Relaxed structures: Pm-3m LaPb3(100) on R-3m SrZrN2(10-14)

2 cells of LaPb3(100) on 2 of SrZrN2(10-14), with [01-1] along [1-210]; the film is strained by +1.7% and −3.2% in the plane and +1.0% along its normal. The learned potential PET-MAD placed the film on the substrate, for up to three pairs of terminations. DFT then relaxed up to 6 Å on each side of the interface, with the rest of the substrate held and the rest of the film rigid, and the same atoms of each slab alone.

The interface (6 La, 40 N, 18 Pb, 20 Sr and 20 Zr atoms), relaxed in r2SCAN+rVV10:
104
Lattice="6.7395 0 0 0 7.0762 0 0 0 51.2" pbc="T T F"
Sr 1.685 6.736 6.836
Sr 5.054 6.736 6.836
N 3.362 1.75 7.058
N 6.732 1.75 7.058
Zr 1.686 3.191 7.266
Zr 5.056 3.191 7.266
N 3.364 4.767 7.276
N 6.734 4.767 7.276
N 1.683 3.311 9.346
N 5.053 3.311 9.346
Sr 0.001 1.275 9.507
Sr 3.371 1.275 9.507
Zr 3.369 4.92 9.468
Zr 6.739 4.92 9.468
N 1.683 6.377 9.631
N 5.053 6.377 9.631
N 0 4.934 11.762
N 3.37 4.934 11.762
Sr 1.685 2.919 11.923
Sr 5.055 2.919 11.923
Zr 1.685 6.458 11.923
Zr 5.055 6.458 11.923
N 0 0.905 12.085
N 3.37 0.905 12.085
N 1.685 6.538 14.199
N 5.055 6.538 14.199
Zr 0 0.986 14.361
Zr 3.37 0.986 14.361
Sr 0 4.524 14.361
Sr 3.37 4.524 14.361
N 1.685 2.51 14.522
N 5.055 2.51 14.522
N 0 1.067 16.637
N 3.37 1.067 16.637
Zr 1.685 2.591 16.798
Zr 5.055 2.591 16.798
Sr 1.685 6.129 16.798
Sr 5.055 6.129 16.798
N 0 4.115 16.959
N 3.37 4.115 16.959
N 1.685 2.671 19.074
N 5.055 2.671 19.074
Sr 0 0.657 19.236
Sr 3.37 0.657 19.236
Zr 0 4.195 19.236
Zr 3.37 4.195 19.236
N 1.685 5.719 19.397
N 5.055 5.719 19.397
N 0 4.276 21.512
N 3.37 4.276 21.512
Sr 1.685 2.262 21.673
Sr 5.055 2.262 21.673
Zr 1.685 5.8 21.673
Zr 5.055 5.8 21.673
N 0 0.248 21.834
N 3.37 0.248 21.834
N 1.685 5.881 23.949
N 5.055 5.881 23.949
Zr 0 0.329 24.111
Zr 3.37 0.329 24.111
Sr 0 3.867 24.111
Sr 3.37 3.867 24.111
N 1.685 1.853 24.272
N 5.055 1.853 24.272
N 0.025 0.419 26.398
N 3.345 0.419 26.398
Zr 1.685 1.877 26.493
Sr 1.685 5.482 26.506
Zr 5.055 1.922 26.569
Sr 5.055 5.521 26.584
N 0 3.465 26.71
N 3.371 3.464 26.709
N 5.055 2.006 28.702
Zr 0.025 3.552 28.853
Zr 3.346 3.551 28.853
N 1.685 5.04 28.879
N 1.686 2.061 28.963
Sr 0.02 0.061 29.09
Sr 3.351 0.061 29.09
N 5.055 5.004 29.251
Pb 5.056 1.87 31.312
Pb 1.686 5.217 31.358
La 5.056 5.205 31.757
La 1.686 1.882 31.868
Pb 3.377 0.014 34.256
Pb 6.735 0.015 34.255
Pb 3.384 3.534 34.297
Pb 6.733 3.538 34.298
La 1.687 1.777 36.763
Pb 5.057 1.777 36.763
Pb 1.687 5.315 36.763
La 5.057 5.315 36.763
Pb 0.002 0.008 39.249
Pb 3.372 0.008 39.249
Pb 0.002 3.546 39.249
Pb 3.372 3.546 39.249
La 1.678 1.779 41.597
La 5.048 5.317 41.597
Pb 5.056 1.778 42.119
Pb 1.686 5.316 42.119
Pb 0.004 0.001 44.394
Pb 3.37 0.019 44.397
Pb 3.374 3.539 44.394
Pb 0 3.557 44.397

The strained slab of Pm-3m LaPb3(100) alone (6 La and 18 Pb atoms), relaxed in r2SCAN+rVV10:
24
Lattice="6.7395 0 0 0 7.0762 0 0 0 25.6" pbc="T T F"
Pb 5.056 1.784 6.368
Pb 1.687 5.323 6.369
La 1.687 1.785 6.644
La 5.056 5.323 6.643
Pb 0.003 0.016 8.948
Pb 3.373 0.019 8.948
Pb 0.002 3.555 8.947
Pb 3.371 3.556 8.948
La 1.687 1.786 11.458
Pb 5.056 1.786 11.458
Pb 1.687 5.324 11.458
La 5.056 5.324 11.458
Pb 0.002 0.017 13.944
Pb 3.371 0.017 13.944
Pb 0.002 3.555 13.944
Pb 3.371 3.555 13.944
La 1.678 1.788 16.292
La 5.048 5.326 16.292
Pb 5.056 1.787 16.814
Pb 1.686 5.325 16.814
Pb 0.004 0.01 19.089
Pb 3.37 0.028 19.092
Pb 3.374 3.548 19.089
Pb 0 3.566 19.092

The interface (6 La, 40 N, 18 Pb, 20 Sr and 20 Zr atoms), relaxed in r2SCAN+rVV10:
104
Lattice="6.7395 0 0 0 7.0762 0 0 0 51.2" pbc="T T F"
Sr 1.685 6.736 6.9
Sr 5.054 6.736 6.9
N 3.362 1.75 7.122
N 6.732 1.75 7.122
Zr 1.686 3.191 7.331
Zr 5.056 3.191 7.331
N 3.364 4.767 7.34
N 6.734 4.767 7.34
N 1.683 3.311 9.411
N 5.053 3.311 9.411
Zr 3.369 4.92 9.532
Zr 6.739 4.92 9.532
Sr 0.001 1.275 9.571
Sr 3.371 1.275 9.571
N 1.683 6.377 9.696
N 5.053 6.377 9.696
N 0 4.934 11.826
N 3.37 4.934 11.826
Sr 1.685 2.919 11.987
Sr 5.055 2.919 11.987
Zr 1.685 6.458 11.987
Zr 5.055 6.458 11.987
N 0 0.905 12.149
N 3.37 0.905 12.149
N 1.685 6.538 14.264
N 5.055 6.538 14.264
Zr 0 0.986 14.425
Zr 3.37 0.986 14.425
Sr 0 4.524 14.425
Sr 3.37 4.524 14.425
N 1.685 2.51 14.586
N 5.055 2.51 14.586
N 0 1.067 16.701
N 3.37 1.067 16.701
Zr 1.685 2.591 16.862
Zr 5.055 2.591 16.862
Sr 1.685 6.129 16.862
Sr 5.055 6.129 16.862
N 0 4.115 17.024
N 3.37 4.115 17.024
N 1.685 2.671 19.138
N 5.055 2.671 19.138
Sr 0 0.657 19.3
Sr 3.37 0.657 19.3
Zr 0 4.195 19.3
Zr 3.37 4.195 19.3
N 1.685 5.719 19.461
N 5.055 5.719 19.461
N 0 4.276 21.576
N 3.37 4.276 21.576
Sr 1.685 2.262 21.737
Sr 5.055 2.262 21.737
Zr 1.685 5.8 21.737
Zr 5.055 5.8 21.737
N 0 0.248 21.899
N 3.37 0.248 21.899
N 1.685 5.881 24.013
N 5.055 5.881 24.013
Zr 0 0.329 24.175
Zr 3.37 0.329 24.175
Sr 0 3.867 24.175
Sr 3.37 3.867 24.175
N 1.685 1.853 24.336
N 5.055 1.853 24.336
N 3.369 0.423 26.456
N 6.739 0.421 26.46
Zr 1.69 1.865 26.604
Zr 5.052 1.865 26.604
Sr 1.689 5.525 26.645
Sr 5.05 5.526 26.646
N 3.368 3.492 26.77
N 6.738 3.496 26.772
N 1.683 2.047 28.77
N 5.056 2.047 28.77
Zr 6.739 3.509 28.845
Zr 3.369 3.506 28.857
N 1.681 5.026 29.142
N 5.057 5.026 29.142
Sr 0 0.077 29.316
Sr 3.369 0.083 29.37
Pb 1.723 5.028 31.627
Pb 5.012 5.029 31.627
Pb 1.676 1.716 31.95
Pb 5.053 1.72 31.948
Pb 6.734 7.029 34.312
Pb 3.365 3.386 34.417
La 6.734 3.481 34.445
La 3.364 6.938 34.463
Pb 1.679 1.673 36.881
Pb 5.048 1.673 36.881
Pb 1.679 5.211 36.881
Pb 5.048 5.211 36.881
Pb 3.364 3.442 39.367
La 6.733 3.442 39.367
La 3.364 6.98 39.367
Pb 6.733 6.98 39.367
Pb 1.683 1.677 41.823
Pb 5.047 1.676 41.823
Pb 1.677 5.214 41.823
Pb 5.053 5.215 41.823
La 6.725 3.441 44.113
La 3.356 6.979 44.113
Pb 3.356 3.437 44.336
Pb 6.726 6.975 44.336

The strained slab of Pm-3m LaPb3(100) alone (6 La and 18 Pb atoms), relaxed in r2SCAN+rVV10:
24
Lattice="6.7395 0 0 0 7.0762 0 0 0 25.92" pbc="T T F"
Pb 1.672 1.682 6.657
Pb 5.042 1.681 6.654
Pb 1.672 5.219 6.654
Pb 5.041 5.22 6.657
Pb 3.359 3.451 8.979
Pb 6.729 6.989 8.979
La 6.729 3.451 9.432
La 3.359 6.989 9.432
Pb 1.674 1.681 11.806
Pb 5.044 1.681 11.806
Pb 1.674 5.219 11.806
Pb 5.044 5.219 11.806
Pb 3.359 3.45 14.292
La 6.729 3.45 14.292
La 3.359 6.988 14.292
Pb 6.729 6.988 14.292
Pb 1.679 1.685 16.749
Pb 5.043 1.684 16.748
Pb 1.673 5.222 16.748
Pb 5.048 5.223 16.749
La 6.721 3.449 19.038
La 3.351 6.987 19.038
Pb 3.352 3.445 19.262
Pb 6.721 6.983 19.262
